Relaxed structures: amorphous SiO2/HfO2 with an oxide layer of 50% Ba and 50% Sn

Each slab has the added oxide between SiO2 below and HfO2 above. Learned potentials melted, quenched and relaxed it. DFT then relaxed only its middle, for up to 12 steps.

A slab (Ba4Hf24O108Si24Sn4), relaxed in r2SCAN:
164
Lattice="10.5 0 0 0 10.5 0 0 0 29" pbc="T T F"
O 4.816 9.271 5.093
O 5.303 1.534 5.22
O 2.946 6.941 5.316
O 7.318 10.379 5.305
O 1.127 8.597 5.407
O 5.71 4.229 5.521
Si 5.718 0.02 5.667
O 1.994 0.681 5.737
O 5.503 6.865 5.801
Si 4.252 7.87 5.809
O 0.053 6.23 5.884
O 7.854 5.862 6.019
Si 1.434 7.113 6.002
O 9.991 10.393 6.011
Si 5.011 2.874 6.102
O 3.381 3.003 6.068
O 0.699 2.908 6.177
Si 1.025 9.971 6.236
Si 8.499 0.38 6.317
O 8.59 2.023 6.294
Si 6.28 5.552 6.308
Si 2.096 2.129 6.493
Si 9.253 5.872 6.852
Si 9.8 2.844 7.024
O 5.594 0.103 7.29
O 3.852 8.416 7.276
O 9.397 4.352 7.39
O 5.571 2.79 7.646
O 1.685 7.072 7.622
O 1.512 9.627 7.766
O 8.112 10.235 7.76
O 6.005 5.307 7.909
O 2.183 1.842 8.097
O 9.069 6.907 8.115
Si 2.499 8.381 8.158
O 10.091 1.973 8.361
Si 6.66 10.375 8.472
Si 5.738 3.947 8.785
Si 1.018 2.064 9.225
O 6.082 9.12 9.327
O 4.304 3.908 9.475
O 6.909 1.043 9.571
O 7.096 3.867 9.555
O 2.91 8.424 9.694
O 1.567 3.477 9.847
Si 9.081 6.766 9.805
O 2.664 5.759 9.98
Si 2.961 4.197 10.321
O 4.952 6.953 10.438
O 7.697 7.415 10.358
O 0.874 1.05 10.492
O 9.044 5.242 10.469
Si 3.343 7.094 10.546
O 10.451 7.348 10.528
Si 6.204 8.06 10.57
Si 7.808 4.283 10.928
Si 7.184 1.685 11.042
O 5.759 2.405 11.32
O 8.404 2.784 11.28
Ba 4.345 0.268 11.776
O 3.361 3.842 11.837
Si 0.816 7.086 11.923
O 2.458 7.382 11.896
O 6.817 4.887 12.037
O 5.865 8.71 11.978
O 7.464 0.472 12.062
Si 0.784 1.179 12.145
O 0.783 5.442 12.206
O 0.784 2.818 12.404
Si 0.02 4.146 12.652
O 2.084 0.6 12.845
O 9.93 0.673 12.847
Sn 5.172 3.832 12.761
O 0.288 7.844 13.186
Si 8.434 0.205 13.364
O 9.298 4.166 13.611
O 8.518 9.148 13.725
O 5.404 2.126 13.796
O 4.737 5.234 14.027
Ba 6.258 7.353 14.19
O 7.907 1.041 14.648
Hf 9.795 8.07 14.963
O 10.259 6.139 15.256
Ba 2.652 6.095 15.356
Ba 2.179 0.967 15.482
Sn 6.425 2.11 15.51
Sn 9.587 4.351 15.66
O 4.432 7.994 15.921
O 0.759 8.928 15.938
O 0.74 3.322 15.978
O 7.782 3.578 16.022
O 8.029 7.954 16.021
O 4.572 2.564 16.218
O 6.721 1.558 17.463
O 2.671 9.937 17.703
O 2.49 2.069 17.834
O 2.634 4.626 17.78
O 9.55 4.635 17.754
O 2.427 7.345 17.771
Hf 4.223 8.534 17.762
O 9.602 9.903 17.849
O 9.623 2.126 17.915
O 9.804 7.377 17.902
Hf 8.042 8.549 17.913
O 6.123 9.405 17.857
Hf 4.216 3.267 18.019
O 6.064 4.294 17.972
Sn 0.871 8.63 18.006
Hf 0.847 3.215 18.151
Hf 7.882 3.165 18.21
O 4.573 6.922 18.986
O 7.651 6.919 19.076
Hf 6.174 0.436 19.278
O 4.527 1.735 19.305
Hf 2.595 5.954 19.34
Hf 2.667 0.645 19.367
Hf 9.602 0.691 19.395
Hf 6.092 5.667 19.426
Hf 9.664 5.964 19.351
O 0.881 1.761 19.658
O 7.792 1.756 19.688
O 0.835 4.507 19.746
O 0.901 6.991 19.732
O 0.943 9.749 19.738
O 7.924 4.489 19.837
O 4.338 9.742 19.78
O 7.892 9.709 19.794
O 4.287 4.511 19.855
O 2.624 0.381 21.463
O 6.119 0.377 21.465
O 9.624 0.376 21.47
O 2.626 5.63 21.471
O 6.121 5.627 21.474
O 9.621 5.626 21.474
O 2.618 3.104 21.666
O 6.12 3.103 21.665
O 9.624 3.099 21.665
O 6.122 8.349 21.664
O 2.62 8.355 21.669
O 9.621 8.351 21.661
Hf 0.871 4.215 21.958
Hf 4.37 4.217 21.959
Hf 7.873 4.216 21.956
Hf 0.87 9.467 21.95
Hf 4.372 9.464 21.952
Hf 7.871 9.465 21.951
Hf 6.119 1.629 23.049
Hf 2.62 1.627 23.051
Hf 9.621 1.63 23.052
Hf 2.621 6.88 23.055
Hf 6.122 6.878 23.056
Hf 9.621 6.883 23.053
O 0.879 0.334 23.424
O 4.373 0.334 23.423
O 7.864 0.338 23.421
O 0.877 5.587 23.427
O 4.371 5.584 23.433
O 7.873 5.586 23.429
O 0.869 2.774 23.484
O 4.367 2.774 23.479
O 7.873 2.776 23.476
O 0.867 8.027 23.478
O 4.372 8.024 23.477
O 7.872 8.028 23.477

A slab (Ba4Hf24O108Si24Sn4), relaxed in r2SCAN:
164
Lattice="10.5 0 0 0 10.5 0 0 0 29" pbc="T T F"
O 3.835 1.949 5.006
O 5.42 7.312 5.005
O 4.566 9.791 5.089
O 7.179 9.641 5.167
O 4.214 4.76 5.253
O 2.009 0.063 5.44
O 2.869 7.014 5.544
O 0.617 8.298 5.497
O 9.753 10.49 5.498
Si 3.579 0.453 5.649
O 0.619 5.64 5.633
Si 5.799 8.831 5.571
Si 4.319 6.324 5.749
O 7.817 1.751 5.856
Si 3.627 3.347 5.852
Si 8.202 0.136 5.979
O 2.006 3.444 6.03
Si 0.658 9.84 5.995
O 9.778 3.491 6.14
Si 1.352 7.005 6.093
Si 0.667 4.243 6.463
Si 8.435 2.931 6.84
O 3.978 0.544 7.228
O 4.425 3.103 7.248
O 5.976 8.555 7.164
O 7.401 4.099 7.363
O 4.625 6.351 7.351
O 0.725 9.852 7.604
O 8.092 10.269 7.573
O 1.272 7.04 7.726
Si 4.677 1.736 8.086
O 0.771 4.534 8.061
O 8.822 2.155 8.207
Si 5.634 7.336 8.177
O 6.238 1.427 8.41
Si 7.788 0.97 8.621
O 6.863 6.361 8.627
Si 7.021 4.735 8.803
Si 1.052 5.905 8.909
Si 1.054 9.661 9.137
O 3.834 1.847 9.438
O 2.506 8.972 9.385
O 5.034 8.145 9.464
O 5.727 4.19 9.642
O 1.158 0.658 9.738
O 8.287 4.342 9.692
O 2.349 5.873 9.924
O 10.314 6.183 9.857
O 10.333 8.89 9.864
O 8.076 0.688 10.192
Si 3.814 8.841 10.299
Si 3.98 1.468 10.985
O 4.305 10.299 10.963
Sn 8.912 5.494 11.077
O 8.274 7.405 11.115
Si 9.611 8.351 11.206
Si 1.222 0.914 11.323
Si 5.48 4.08 11.271
Si 3.019 6.132 11.382
O 3.592 7.696 11.462
Si 8.817 0.722 11.647
O 5.071 2.501 11.607
O 4.205 5.063 11.595
O 10.26 1.51 11.721
O 2.523 1.847 11.667
O 9.043 9.652 12.002
O 1.594 10.011 12.036
O 6.747 4.617 12.107
O 0.103 7.544 12.162
O 9.387 4.71 12.743
O 2.062 5.995 12.713
O 7.85 1.283 12.789
Ba 6.327 8.57 12.802
Si 0.988 7.058 13.412
Si 2.025 9.92 13.643
O 3.561 10.239 13.935
O 1.865 8.312 13.956
Hf 7.818 4.59 14.076
O 1 0.362 14.421
O 6.991 6.308 14.638
Sn 7.595 0.949 14.733
Ba 1.328 2.99 14.655
O 0.193 6.587 14.659
O 6.866 2.969 14.789
O 7.798 9.419 14.871
O 5.652 0.799 15.073
O 3.956 3.797 15.099
O 5.301 8.348 15.084
O 9.261 4.272 15.347
Ba 3.72 6.293 15.555
Sn 4.344 9.933 15.828
Sn 5.123 2.565 15.939
Ba 10.277 9.265 16.044
Hf 7.009 7.72 16.124
O 8.64 1.198 16.349
O 1.531 4.837 16.27
Hf 10.104 5.653 16.537
O 3.566 1.192 16.588
O 8.815 7.195 16.635
O 3.067 8.721 16.706
O 5.933 6.838 17.521
O 5.96 9.994 17.622
O 6.164 2.48 17.66
O 1.001 6.83 17.677
O 1.117 2.797 17.922
Hf 7.7 0.849 18.095
O 1.342 10.173 18.084
O 9.896 4.634 18.242
Hf 1.991 4.825 18.232
Hf 2.46 1.417 18.321
O 8.873 9.739 18.391
O 3.579 3.398 18.451
O 3.416 6.246 18.515
Hf 2.242 8.134 18.457
O 9.076 1.62 19.304
Hf 5.254 6.682 19.394
Hf 5.209 2.903 19.479
Hf 10.361 3.177 19.511
O 3.916 8.472 19.522
O 3.967 1.074 19.557
Hf 5.258 9.931 19.579
Hf 10.407 10.188 19.592
O 6.48 1.192 19.926
O 5.924 4.777 19.86
O 1.106 1.364 20.036
O 6.404 8.283 20.026
O 0.983 8.537 19.997
O 1.306 4.577 20.068
O 10.397 3.043 21.675
O 5.143 3.059 21.674
O 5.146 6.549 21.674
O 10.401 6.546 21.676
O 5.144 10.047 21.666
O 10.394 10.052 21.669
O 2.421 3.053 21.873
O 7.671 3.053 21.868
O 7.676 6.547 21.863
O 2.424 6.55 21.869
O 7.668 10.048 21.873
O 2.421 10.052 21.862
Hf 1.306 1.301 22.155
Hf 6.559 1.301 22.155
Hf 1.308 4.801 22.161
Hf 6.555 4.801 22.158
Hf 1.309 8.302 22.153
Hf 6.557 8.296 22.155
Hf 3.892 10.05 23.25
Hf 9.142 3.048 23.257
Hf 3.892 3.052 23.259
Hf 9.142 6.547 23.256
Hf 3.894 6.551 23.259
Hf 9.145 10.048 23.254
O 5.185 1.302 23.622
O 10.435 1.296 23.629
O 5.186 4.804 23.633
O 10.435 4.796 23.631
O 5.186 8.301 23.626
O 10.436 8.303 23.623
O 2.745 1.299 23.681
O 7.995 1.302 23.682
O 2.745 4.804 23.69
O 7.994 4.801 23.685
O 2.745 8.305 23.68
O 7.995 8.294 23.682

A slab (Ba4Hf24O108Si24Sn4), relaxed in r2SCAN:
164
Lattice="10.5 0 0 0 10.5 0 0 0 29" pbc="T T F"
O 3.696 0.195 5.013
O 1.957 2.213 5.051
O 0.95 10.071 5.1
O 6.264 9.827 5.214
O 7.103 7.134 5.387
O 8.821 9.131 5.396
Si 2.177 0.62 5.473
O 6.562 4.452 5.481
O 9.173 5.46 5.477
O 1.336 4.87 5.567
O 0.394 7.495 5.728
O 3.919 3.954 5.826
Si 7.304 8.705 5.841
Si 5.102 0.3 5.87
Si 2.313 3.588 5.917
Si 7.601 5.665 5.924
Si 10.387 9.056 5.884
O 5.554 1.892 5.99
Si 0.138 5.901 6.078
Si 5.445 3.518 6.284
O 2.238 0.575 7.082
O 10.259 9.547 7.427
O 4.855 10.169 7.354
O 2.057 3.175 7.465
O 7.612 5.646 7.546
O 6.982 8.707 7.455
O 0.058 5.784 7.692
O 5.776 3.847 7.874
Si 1.889 1.726 8.149
Si 5.565 8.991 8.22
O 4.657 7.613 8.259
O 0.335 1.472 8.546
Si 6.919 4.729 8.678
Si 10.296 10.442 8.755
O 2.092 7.003 8.855
Si 0.759 6.096 9.101
Si 3.651 6.784 9.261
O 7.911 3.747 9.418
O 3.657 5.117 9.354
O 2.743 2.327 9.49
O 8.894 10.371 9.514
O 1.008 9.87 9.716
O 1.146 4.633 9.781
O 6.19 5.637 9.843
O 5.735 9.335 9.791
Si 2.632 3.971 9.941
O 10.277 6.891 10.104
O 3.971 7.547 10.676
Si 5.307 8.386 11.075
Si 8.755 10.283 11.171
Ba 4.736 1.451 11.306
Si 1.173 10.145 11.346
Ba 9.112 3.233 11.463
O 2.946 3.777 11.526
Si 6.349 5.698 11.478
Si 10.205 7.639 11.547
O 7.497 0.614 11.596
O 8.916 8.655 11.561
O 10.224 0.402 11.703
O 6.353 7.343 11.699
O 2.474 0.361 11.831
O 1.032 8.568 11.923
O 5 5.099 12.207
O 7.627 5.141 12.199
O 5.188 9.532 12.196
Si 3.485 4.809 12.714
O 10.264 6.554 12.747
O 2.572 6.107 12.873
Si 5.722 9.796 13.721
O 8.131 2.251 13.889
O 4.937 0.696 14.027
Sn 1.323 7.23 13.978
O 3.454 3.891 14.073
Ba 7.979 7.239 14.172
O 5.42 8.352 14.384
O 7.164 10.162 14.37
O 2.857 8.319 14.693
O 10.384 8.374 14.681
Si 9.336 2.076 15.013
O 10.245 3.398 14.986
O 10.308 0.763 15.057
Sn 6.629 1.53 15.085
Si 4.243 7.834 15.387
O 4.506 6.241 15.459
Ba 2.706 0.531 15.569
O 1.432 5.728 15.557
Sn 3.252 4.811 15.818
O 5.208 2.393 16.084
O 8.27 1.919 16.285
O 8.581 5.878 16.268
Sn 10.03 9.658 16.268
Hf 10.168 4.851 16.404
O 8.434 8.597 16.597
O 4.494 8.539 16.802
O 1.259 9.015 17
O 3.409 3.913 17.509
O 9.846 0.531 17.911
O 3.448 1.029 17.95
O 9.862 3.564 17.874
O 6.582 0.947 18.132
O 10.42 6.101 18.063
O 6.531 6.172 18.096
Hf 8.378 7.217 18.061
Hf 4.975 2.412 18.154
O 6.801 3.449 18.167
O 3.115 6.598 18.24
Hf 8.385 2.164 18.424
Hf 1.305 7.623 18.506
Hf 5.065 7.555 18.53
O 6.958 8.521 18.898
O 9.848 8.417 19.01
Hf 3.093 4.998 19.635
O 4.623 9.204 19.587
Hf 3.107 0.132 19.687
O 4.789 3.834 19.665
O 1.49 3.878 19.686
Hf 10.214 4.736 19.721
Hf 6.704 4.829 19.663
O 1.711 9.152 19.685
Hf 10.338 10.242 19.702
Hf 6.457 10.259 19.703
O 8.492 3.565 20.003
O 8.419 6.164 19.983
O 8.41 0.763 20.082
O 1.343 1.078 20.177
O 4.913 1.187 20.15
O 4.93 6.329 20.175
O 1.364 6.367 20.199
O 3.152 5.14 21.807
O 6.654 5.139 21.803
O 10.15 5.138 21.806
O 3.145 10.389 21.807
O 6.65 10.389 21.807
O 10.148 10.389 21.808
O 3.153 2.416 22.007
O 6.655 2.418 22.004
O 10.153 2.417 22.005
O 3.152 7.668 22.001
O 6.651 7.667 21.998
O 10.153 7.666 22.001
Hf 1.402 1.305 22.293
Hf 4.905 1.306 22.291
Hf 8.403 1.304 22.293
Hf 1.402 6.556 22.288
Hf 4.902 6.555 22.287
Hf 8.402 6.555 22.286
Hf 3.154 3.891 23.393
Hf 6.655 3.894 23.391
Hf 10.153 3.891 23.393
Hf 3.151 9.142 23.391
Hf 6.651 9.139 23.39
Hf 10.15 9.141 23.391
O 1.402 2.744 23.821
O 4.906 2.747 23.818
O 8.403 2.748 23.818
O 1.403 5.186 23.762
O 4.905 5.187 23.76
O 8.402 5.19 23.764
O 1.401 7.996 23.813
O 4.902 7.995 23.814
O 8.399 7.996 23.81
O 1.399 10.436 23.765
O 4.899 10.437 23.763
O 8.4 10.438 23.768

A slab (Ba4Hf24O108Si24Sn4), relaxed in r2SCAN:
164
Lattice="10.5 0 0 0 10.5 0 0 0 29" pbc="T T F"
O 8.274 3.358 5.003
O 6.327 1.685 5.084
O 5.627 4.313 5.318
O 10.084 5.055 5.412
O 4.597 10.316 5.444
O 1.891 0.118 5.543
Si 6.782 3.162 5.575
O 0.167 2.249 5.717
O 9.786 10.264 5.844
Si 9.652 3.538 5.859
O 1.067 7.062 5.865
O 9.02 7.674 5.884
O 7.184 9.766 5.947
Si 5.993 0.391 6.012
O 3.271 8.268 6.084
Si 0.534 0.724 6.247
O 3.303 5.57 6.16
Si 10.114 6.482 6.222
Si 3.222 9.884 6.165
Si 8.67 9.215 6.375
Si 4.653 4.762 6.584
Si 2.508 6.942 6.577
O 6.888 3.154 7.203
O 4.352 3.371 7.421
O 9.363 3.619 7.442
O 5.704 0.952 7.536
O 5.41 5.811 7.55
O 3.261 10.345 7.717
O 9.987 6.098 7.814
O 0.81 0.624 7.876
Si 5.638 2.513 8.009
O 8.748 9.251 7.996
O 2.224 7.022 8.169
Si 9.175 4.836 8.481
O 6.569 7.898 8.494
O 7.698 5.417 8.745
Si 6.348 6.304 8.75
Si 2.168 0.381 8.766
O 2.769 1.879 9.108
O 1.987 4.481 9.112
Si 7.766 8.743 9.139
Si 1.973 6.07 9.455
O 5.826 2.767 9.615
O 9.538 4.194 9.914
Si 2.396 3.16 10.01
O 7.218 9.998 9.972
O 5.638 6.424 10.169
O 8.558 7.757 10.174
O 1.986 10.12 10.193
O 0.674 6.376 10.393
O 3.18 6.458 10.45
O 3.721 3.699 10.821
O 8.697 1.407 10.977
O 1.269 2.648 11.036
Si 5.282 3.37 11.034
Si 7.793 0.143 11.34
Sn 9.876 2.965 11.438
O 6.226 4.568 11.674
Si 5.966 6.154 11.693
Si 8.546 7.833 11.782
Si 2.474 10.092 11.794
O 3.851 0.485 11.885
Si 3.198 7.013 11.942
Si 0.427 6.092 11.973
O 3.096 8.584 12.032
O 8.603 9.422 12.142
O 6.525 0.224 12.324
O 5.419 2.454 12.318
O 7.211 7.005 12.295
O 10.434 4.655 12.468
O 9.876 7.237 12.458
O 4.626 6.493 12.605
Si 5.147 0.934 12.728
O 1.9 6.361 12.732
O 1.452 10.449 12.956
O 9.395 2.339 13.32
O 4.942 0.886 14.309
Ba 9.76 10.169 14.505
Sn 9.403 3.67 14.766
O 9.28 5.605 14.765
O 7.763 8.169 15.187
Ba 2.559 1.22 15.337
Ba 5.788 5.669 15.272
Ba 1.704 5.955 15.411
O 7.427 0.433 15.575
O 7.549 3.436 15.612
O 0.56 3.357 15.801
O 0.261 7.998 15.82
Sn 6.04 1.834 15.869
O 4.55 3.163 15.924
O 4.841 8.095 15.955
Hf 8.991 6.988 16.214
Sn 6.449 9.286 16.171
O 5.04 0.277 16.923
O 7.41 6.205 17.253
O 10.172 10.496 17.271
O 9.696 5.174 17.52
O 2.412 7.471 17.454
O 2.436 10.051 17.514
O 2.382 2.295 17.631
O 2.47 4.787 17.582
Hf 7.724 4.005 17.761
O 5.711 4.753 17.779
Hf 4.018 8.726 17.766
Hf 0.718 8.754 17.807
O 6.483 2.251 17.892
Hf 0.661 3.492 18.003
O 9.354 7.945 17.952
O 9.223 2.619 18.069
Hf 4.135 3.473 18.052
O 6.158 8.941 18.147
Hf 5.884 0.515 19.022
Hf 9.616 0.802 19.019
O 4.324 7.189 19.087
Hf 2.451 0.866 19.151
Hf 2.496 6.113 19.157
Hf 6.229 6.394 19.184
O 4.269 1.898 19.3
Hf 9.477 6.392 19.294
O 0.751 2.026 19.441
O 0.81 7.316 19.382
O 7.779 0.103 19.497
O 4.129 9.907 19.549
O 7.757 4.743 19.599
O 0.745 4.765 19.603
O 0.733 9.977 19.584
O 4.001 4.664 19.677
O 7.769 7.318 19.826
O 2.473 0.634 21.267
O 5.974 0.638 21.269
O 9.465 0.639 21.269
O 2.474 5.885 21.272
O 5.975 5.889 21.273
O 9.466 5.89 21.274
O 2.477 3.359 21.463
O 5.978 3.361 21.469
O 9.476 3.362 21.466
O 2.476 8.608 21.465
O 5.976 8.611 21.469
O 9.475 8.611 21.467
Hf 0.727 4.474 21.755
Hf 4.227 4.474 21.754
Hf 7.726 4.479 21.758
Hf 0.727 9.723 21.751
Hf 4.228 9.723 21.752
Hf 7.725 9.728 21.755
Hf 2.476 1.887 22.85
Hf 5.977 1.888 22.854
Hf 9.475 1.889 22.853
Hf 2.476 7.138 22.855
Hf 5.977 7.139 22.858
Hf 9.475 7.14 22.858
O 0.724 0.593 23.22
O 4.225 0.593 23.223
O 7.724 0.595 23.23
O 0.725 5.844 23.226
O 4.226 5.843 23.228
O 7.724 5.846 23.236
O 0.728 3.034 23.279
O 4.226 3.034 23.28
O 7.727 3.036 23.281
O 0.727 8.286 23.28
O 4.226 8.286 23.282
O 7.727 8.287 23.283

A slab (Ba4Hf24O108Si24Sn4), relaxed in r2SCAN:
164
Lattice="10.5 0 0 0 10.5 0 0 0 30" pbc="T T F"
O 10.432 10.447 5.269
O 2.629 0.649 5.37
O 0.204 5.222 5.367
O 7.85 9.579 5.393
O 0.784 2.546 5.548
O 2.8 4.302 5.487
O 5.471 4.987 5.599
O 8.093 5.905 5.558
O 9.876 7.841 5.721
O 6.049 7.687 5.752
O 5.212 10.276 5.766
Si 1.084 0.961 5.851
Si 1.238 4.073 5.948
Si 9.383 9.387 5.962
O 4.524 2.376 6.082
Si 6.55 6.152 6.065
Si 9.622 6.257 6.068
Si 4.026 0.804 6.239
Si 4.257 4.004 6.182
Si 6.425 9.243 6.15
O 1.032 0.646 7.439
O 1.184 4.244 7.56
O 9.28 9.691 7.568
O 4.113 4.438 7.74
O 6.723 6.075 7.66
O 9.85 6.064 7.686
O 3.598 0.367 7.772
O 6.734 9.429 7.752
Si 8.024 10.09 8.516
Si 2.177 0.593 8.561
O 7.815 1.216 8.606
Si 0.467 5.274 8.58
O 4.511 7.597 8.64
O 5.628 2.714 8.886
Si 5.808 6.624 8.943
Si 4.658 3.977 9.172
O 1.191 6.513 9.326
O 2.384 9.503 9.255
Si 6.794 1.903 9.687
Si 3.573 8.461 9.732
O 2.058 1.619 9.755
O 10.383 4.309 9.753
O 5.358 5.292 9.77
O 8.501 9.597 9.932
O 6.726 7.348 10.068
O 3.506 3.672 10.244
O 5.984 0.835 10.565
O 4.654 9.219 10.637
O 7.66 2.728 10.752
O 3.012 7.316 10.775
Si 1.425 6.996 10.886
Si 2.651 2.504 10.996
O 7.747 5.208 11.127
Si 0.252 4.284 11.329
Si 7.433 6.738 11.395
O 0.811 8.361 11.484
Si 8.516 9.209 11.469
Si 5.591 10.114 11.535
O 8.772 7.619 11.603
O 1.408 3.236 11.707
O 0.825 5.747 11.742
Si 7.938 3.816 11.924
O 7.037 9.519 12.026
O 3.559 1.909 12.14
O 9.532 3.786 12.252
O 9.573 10.058 12.325
O 1.617 0.111 12.736
Si 0.546 9.425 12.701
O 6.634 6.851 12.811
O 4.99 10.408 12.977
O 7.021 3.598 13.223
Ba 4.418 4.903 13.446
Sn 3.281 0.59 13.731
O 2.475 6.337 13.859
Ba 7.188 0.904 14.143
O 0.428 8.651 14.127
O 8.683 5.716 14.27
Si 7.456 6.775 14.284
O 7.925 8.191 14.887
O 3.77 2.049 14.973
O 3.192 9.528 14.981
O 9.111 2.861 15.134
Ba 0.549 4.858 15.115
Sn 2.179 7.851 15.063
O 6.326 5.968 15.16
O 9.093 0.134 15.367
Hf 7.655 4.214 15.365
Sn 9.635 8.836 15.992
O 5.684 0.142 16.114
O 6.29 3.006 16.223
Sn 10.029 1.573 16.422
O 0.555 7.405 16.366
O 3.118 6.898 16.522
O 1.074 2.819 16.628
Hf 4.821 1.669 16.706
O 0.624 10.286 16.742
Ba 5.649 8.181 16.854
O 8.268 4.623 17.172
O 8.534 8.571 17.676
O 8.722 1.613 17.974
O 3.194 1.473 18.098
Hf 1.876 6.702 18.145
O 0.552 4.966 18.211
O 3.125 4.974 18.247
Hf 7.31 3.32 18.342
O 2.621 8.691 18.346
Hf 1.662 10.45 18.445
O 5.732 2.014 18.618
Hf 1.84 3.389 18.581
O 0.721 1.715 18.954
O 6.074 4.593 19.111
O 0.029 7.146 19.239
O 5.001 7.111 19.161
O 5.036 10.09 19.261
Hf 9.064 8.489 19.545
O 10.477 9.961 19.51
Hf 4.428 5.273 19.84
Hf 9.497 1.338 19.87
Hf 4.362 1.375 19.924
O 8.739 3.375 19.869
Hf 9.892 5.229 19.913
Hf 3.982 8.593 19.954
O 2.624 6.792 20.119
O 3.523 3.255 20.154
O 8.072 10.41 20.329
O 2.683 10.457 20.283
O 0.993 3.791 20.429
O 8.281 6.804 20.455
O 5.583 8.726 21.557
O 0.375 1.419 21.748
O 5.587 5.486 21.68
O 0.254 5.649 21.692
O 5.819 1.658 21.911
O 3.085 5.161 21.913
O 0.573 8.591 21.877
O 3.007 8.623 21.854
O 3.024 1.505 22
Hf 2.184 3.369 22.141
Hf 7.011 10.318 22.147
O 8.279 4.862 22.203
Hf 1.978 6.824 22.16
Hf 1.896 10.32 22.224
Hf 7.22 6.688 22.331
O 8.255 8.714 22.374
O 8.33 1.23 22.799
Hf 7.132 3.167 23.289
Hf 4.494 8.596 23.268
Hf 9.858 5.047 23.387
Hf 4.614 5.297 23.422
Hf 9.916 8.389 23.425
Hf 4.546 1.41 23.521
Hf 10.091 1.71 23.52
O 3.771 3.374 23.592
O 0.855 3.373 23.667
O 0.664 6.8 23.729
O 5.843 7.126 23.705
O 5.79 10.133 23.717
O 8.724 6.74 23.848
O 3.351 6.914 23.758
O 3.24 10.257 23.83
O 0.263 10.284 23.873
O 8.942 3.319 24.229
O 6.303 4.653 24.209
O 6.072 2.1 24.529

A slab (Ba4Hf24O108Si24Sn4), relaxed in r2SCAN:
164
Lattice="10.5 0 0 0 10.5 0 0 0 29" pbc="T T F"
O 8.019 7.15 5.029
O 6.321 9.27 5.134
O 5.318 6.712 5.281
O 4.869 4.063 5.422
O 8.17 0.663 5.484
Si 6.573 7.713 5.607
O 5.598 1.404 5.656
O 0.346 6.641 5.676
O 3.066 2.214 5.834
Si 6.651 0.181 5.921
O 2.818 5.676 5.927
Si 4.449 5.534 6.021
O 0.367 1.914 6.072
Si 9.285 6.987 6.067
Si 4.62 2.615 6.154
Si 9.27 1.555 6.349
O 8.524 3.012 6.253
O 1.88 10.378 6.399
Si 1.857 1.486 6.631
Si 1.638 6.504 6.678
O 9.398 8.479 6.72
O 8.886 5.684 6.95
O 2.342 7.92 6.998
O 6.735 7.722 7.227
Si 8.494 4.187 7.366
O 6.513 10.289 7.519
O 4.791 5.529 7.617
Si 1.972 9.331 7.633
O 9.37 0.597 7.673
O 4.869 2.918 7.755
Si 9.541 9.507 7.976
O 7.057 4.287 8.066
O 1.124 5.967 8.145
O 2.27 1.735 8.219
Si 6.81 8.898 8.337
O 9.59 3.572 8.394
Si 5.484 4.293 8.411
O 0.569 9.319 8.469
O 3.149 9.835 8.625
O 8.342 9.025 8.958
Si 2.926 0.785 9.362
O 5.868 8.777 9.637
Si 1.492 5.583 9.685
O 4.405 1.229 9.83
O 2.651 4.477 9.923
Si 9.681 3.718 10.018
O 5.522 4.267 10.029
O 0.11 5.004 10.287
O 1.777 7 10.487
O 1.9 0.761 10.6
O 10.226 2.337 10.626
O 8.252 4.163 10.701
O 6.614 2.223 11.111
Si 5.181 1.437 11.232
Si 6.76 3.833 11.16
Si 5.425 8.928 11.211
O 4.153 6.27 11.345
O 3.798 8.731 11.278
Si 0.642 1.297 11.496
Sn 3.91 4.346 11.509
Si 2.992 7.35 11.533
O 5.571 10.472 11.81
O 4.252 2.443 12.107
O 6.351 8.006 12.142
O 10.432 0.108 12.246
O 6.049 4.63 12.383
O 1.308 2.252 12.665
Ba 9.985 8.218 12.817
O 0.03 4.614 12.892
O 2.676 4.507 13.044
O 8.323 6.147 13.012
O 2.224 7.441 12.993
Si 1.314 3.714 13.332
Sn 6.381 6.56 13.56
Si 9.189 4.984 13.729
O 4.45 6.6 14.001
O 8.39 3.636 14.1
Si 3.195 7.559 14.387
O 3.381 9.136 14.588
Ba 1.311 0.246 14.924
O 1.339 3.449 14.933
O 9.733 5.64 15.146
O 6.653 7.906 15.084
O 6.472 5.358 15.279
Ba 5.424 10.288 15.322
Ba 4.066 4.12 15.517
O 10.262 8.632 15.453
O 2.621 6.822 15.711
Sn 7.761 3.922 15.984
O 3.226 1.588 16.082
Sn 0.501 4.575 16.313
O 6.485 2.476 16.367
O 9.587 3.097 16.669
Hf 6.461 7.014 16.865
Hf 9.991 7.752 17.156
O 2.147 5.012 17.434
O 4.815 8.201 17.384
O 7.696 5.311 17.472
O 8.002 8.181 17.51
O 4.86 5.686 17.659
O 10.305 5.754 17.738
Hf 3.136 7.011 17.747
O 1.133 0.412 17.776
O 1.417 8.123 17.761
O 4.859 0.386 17.882
O 8.212 0.804 18.029
Hf 2.989 1.56 18
Hf 6.325 1.802 18.311
Hf 10.089 1.784 18.364
O 1.441 2.857 18.536
O 4.412 2.924 18.526
O 9.928 8.706 19.055
O 6.785 3.447 19.288
Hf 1.073 4.738 19.323
Hf 1.324 9.517 19.34
Hf 8.14 9.627 19.347
O 9.719 3.444 19.41
Hf 4.964 4.67 19.392
Hf 8.309 4.911 19.404
O 3.13 8.359 19.445
Hf 4.813 9.483 19.398
O 6.511 8.542 19.573
O 2.997 5.603 19.742
O 2.967 0.427 19.789
O 6.462 0.557 19.918
O 10.069 0.554 19.921
O 6.53 5.859 19.924
O 10.008 5.916 20.018
O 1.256 4.602 21.531
O 4.752 4.604 21.533
O 8.261 4.606 21.533
O 1.252 9.853 21.526
O 4.762 9.854 21.527
O 8.256 9.856 21.526
O 1.26 1.881 21.714
O 4.755 1.882 21.719
O 8.258 1.881 21.719
O 1.258 7.128 21.724
O 4.757 7.13 21.721
O 8.255 7.13 21.722
Hf 3.006 0.764 22.005
Hf 6.506 0.765 22.007
Hf 10.008 0.762 22.006
Hf 3.006 6.011 22.016
Hf 6.505 6.014 22.013
Hf 10.006 6.011 22.016
Hf 1.259 3.346 23.112
Hf 4.756 3.347 23.114
Hf 8.259 3.347 23.112
Hf 1.256 8.597 23.11
Hf 4.758 8.598 23.11
Hf 8.256 8.601 23.111
O 3.006 2.194 23.539
O 6.506 2.2 23.535
O 10.01 2.197 23.532
O 3.002 4.637 23.49
O 6.507 4.64 23.484
O 10.011 4.64 23.49
O 3.009 7.448 23.542
O 10.005 7.45 23.539
O 6.505 7.451 23.539
O 3.004 9.888 23.473
O 6.508 9.893 23.482
O 10.006 9.891 23.481
